Relaxed surfaces of Zr3Co39Ga38 (P4/m)

Miller indices refer to the conventional cell with roughly a = 6.5 Å, c = 23.1 Å. A slab's termination, or an adsorbate's site, needn't be the most stable one. Unless it was free, the lattice is the bulk crystal's, which may come from another functional.

A (001) slab (39 Co, 38 Ga and 3 Zr atoms, net moment 4.1 μB), relaxed in r2SCAN with the first 55 atoms held:
80
Lattice="6.4869 0 0 0 6.4869 0 0 0 37.9702" pbc="T T F"
Co 0 0 11.725
Co 3.896 1.292 11.723
Co 1.292 2.591 11.723
Co 5.195 3.896 11.723
Co 2.591 5.195 11.723
Ga 1.949 0.65 13.12
Ga 5.837 1.949 13.12
Ga 3.243 3.243 13.109
Ga 0.65 4.538 13.12
Ga 4.538 5.837 13.12
Co 0 0 14.508
Co 3.894 1.299 14.511
Co 1.299 2.593 14.511
Co 5.188 3.894 14.511
Co 2.593 5.188 14.511
Ga 1.945 0.647 15.904
Ga 5.839 1.945 15.904
Ga 3.243 3.243 15.901
Ga 0.647 4.542 15.904
Ga 4.542 5.839 15.904
Co 0 0 17.297
Co 3.889 1.299 17.297
Co 1.299 2.598 17.297
Co 5.188 3.889 17.297
Co 2.598 5.188 17.297
Ga 1.945 0.647 18.691
Ga 5.839 1.945 18.691
Ga 3.243 3.243 18.693
Ga 0.647 4.542 18.691
Ga 4.542 5.839 18.691
Co 0 0 20.087
Co 3.894 1.299 20.083
Co 1.299 2.593 20.083
Co 5.188 3.894 20.083
Co 2.593 5.188 20.083
Ga 1.949 0.65 21.474
Ga 5.837 1.949 21.474
Ga 3.243 3.243 21.486
Ga 0.65 4.538 21.474
Ga 4.538 5.837 21.474
Co 0 0 22.87
Co 3.896 1.292 22.871
Co 1.292 2.591 22.871
Co 5.195 3.896 22.871
Co 2.591 5.195 22.871
Ga 1.929 0.653 24.271
Ga 5.834 1.929 24.271
Ga 3.243 3.243 24.282
Ga 0.653 4.558 24.271
Ga 4.558 5.834 24.271
Co 3.916 1.273 25.658
Co 1.273 2.571 25.658
Co 5.214 3.916 25.658
Co 2.571 5.214 25.658
Co 0 0 25.821
Ga 0.745 4.514 7.652
Ga 4.493 5.833 7.697
Co 0.037 0.043 8.896
Co 3.857 1.36 8.92
Co 1.232 2.497 8.924
Co 2.6 5.209 8.924
Co 5.236 3.864 8.954
Ga 3.221 3.287 10.236
Ga 1.967 0.622 10.268
Ga 5.813 1.922 10.288
Ga 0.658 4.56 10.356
Ga 4.558 5.837 10.36
Ga 0.701 4.48 27.116
Ga 4.456 5.868 27.124
Ga 1.906 0.717 27.208
Ga 5.862 1.933 27.197
Zr 3.263 3.253 27.154
Co 5.202 3.965 28.59
Co 2.588 5.328 28.645
Co 3.994 1.328 28.765
Co 1.329 2.713 28.759
Zr 6.319 6.096 29.2
Ga 2.182 0.741 30.14
Ga 5.855 2.271 30.106
Zr 3.236 3.584 30.23

A (001) slab (39 Co, 38 Ga and 3 Zr atoms, net moment 9.2 μB), relaxed in r2SCAN with the first 50 atoms held:
80
Lattice="6.4869 0 0 0 6.4869 0 0 0 36.4206" pbc="T T F"
Co 0 0 11.863
Co 3.896 1.292 11.862
Co 1.292 2.591 11.862
Co 5.195 3.896 11.862
Co 2.591 5.195 11.862
Ga 3.243 3.243 13.247
Ga 1.949 0.65 13.259
Ga 5.837 1.949 13.259
Ga 0.65 4.538 13.259
Ga 4.538 5.837 13.259
Co 0 0 14.646
Co 3.894 1.299 14.649
Co 1.299 2.593 14.649
Co 5.188 3.894 14.649
Co 2.593 5.188 14.649
Ga 1.945 0.647 16.042
Ga 5.839 1.945 16.042
Ga 3.243 3.243 16.04
Ga 0.647 4.542 16.042
Ga 4.542 5.839 16.042
Co 0 0 17.435
Co 3.889 1.299 17.435
Co 1.299 2.598 17.435
Co 5.188 3.889 17.435
Co 2.598 5.188 17.435
Ga 1.945 0.647 18.829
Ga 5.839 1.945 18.829
Ga 3.243 3.243 18.831
Ga 0.647 4.542 18.829
Ga 4.542 5.839 18.829
Co 0 0 20.225
Co 3.894 1.299 20.222
Co 1.299 2.593 20.222
Co 5.188 3.894 20.222
Co 2.593 5.188 20.222
Ga 1.949 0.65 21.612
Ga 5.837 1.949 21.612
Ga 3.243 3.243 21.624
Ga 0.65 4.538 21.612
Ga 4.538 5.837 21.612
Co 0 0 23.008
Co 3.896 1.292 23.009
Co 1.292 2.591 23.009
Co 5.195 3.896 23.009
Co 2.591 5.195 23.009
Ga 1.929 0.653 24.409
Ga 5.834 1.929 24.409
Ga 3.243 3.243 24.42
Ga 0.653 4.558 24.409
Ga 4.558 5.834 24.409
Zr 3.243 3.243 7.405
Ga 1.92 0.641 7.647
Ga 5.846 1.92 7.647
Ga 0.641 4.567 7.647
Ga 4.567 5.846 7.647
Co 3.876 1.295 9.023
Co 1.295 2.611 9.023
Co 5.191 3.876 9.023
Co 2.611 5.191 9.023
Co 0 0 9.053
Ga 3.243 3.243 10.419
Ga 1.942 0.659 10.455
Ga 5.828 1.942 10.455
Ga 0.659 4.545 10.455
Ga 4.545 5.828 10.455
Co 0 0 25.827
Co 3.887 1.268 25.771
Co 1.268 2.6 25.771
Co 5.219 3.887 25.771
Co 2.6 5.219 25.771
Ga 1.942 0.737 27.21
Ga 5.75 1.942 27.21
Ga 0.737 4.545 27.21
Ga 4.545 5.75 27.21
Zr 3.243 3.243 27.504
Co 3.969 1.006 28.705
Co 1.006 2.518 28.705
Co 5.481 3.969 28.705
Co 2.518 5.481 28.705
Zr 0 0 29.149
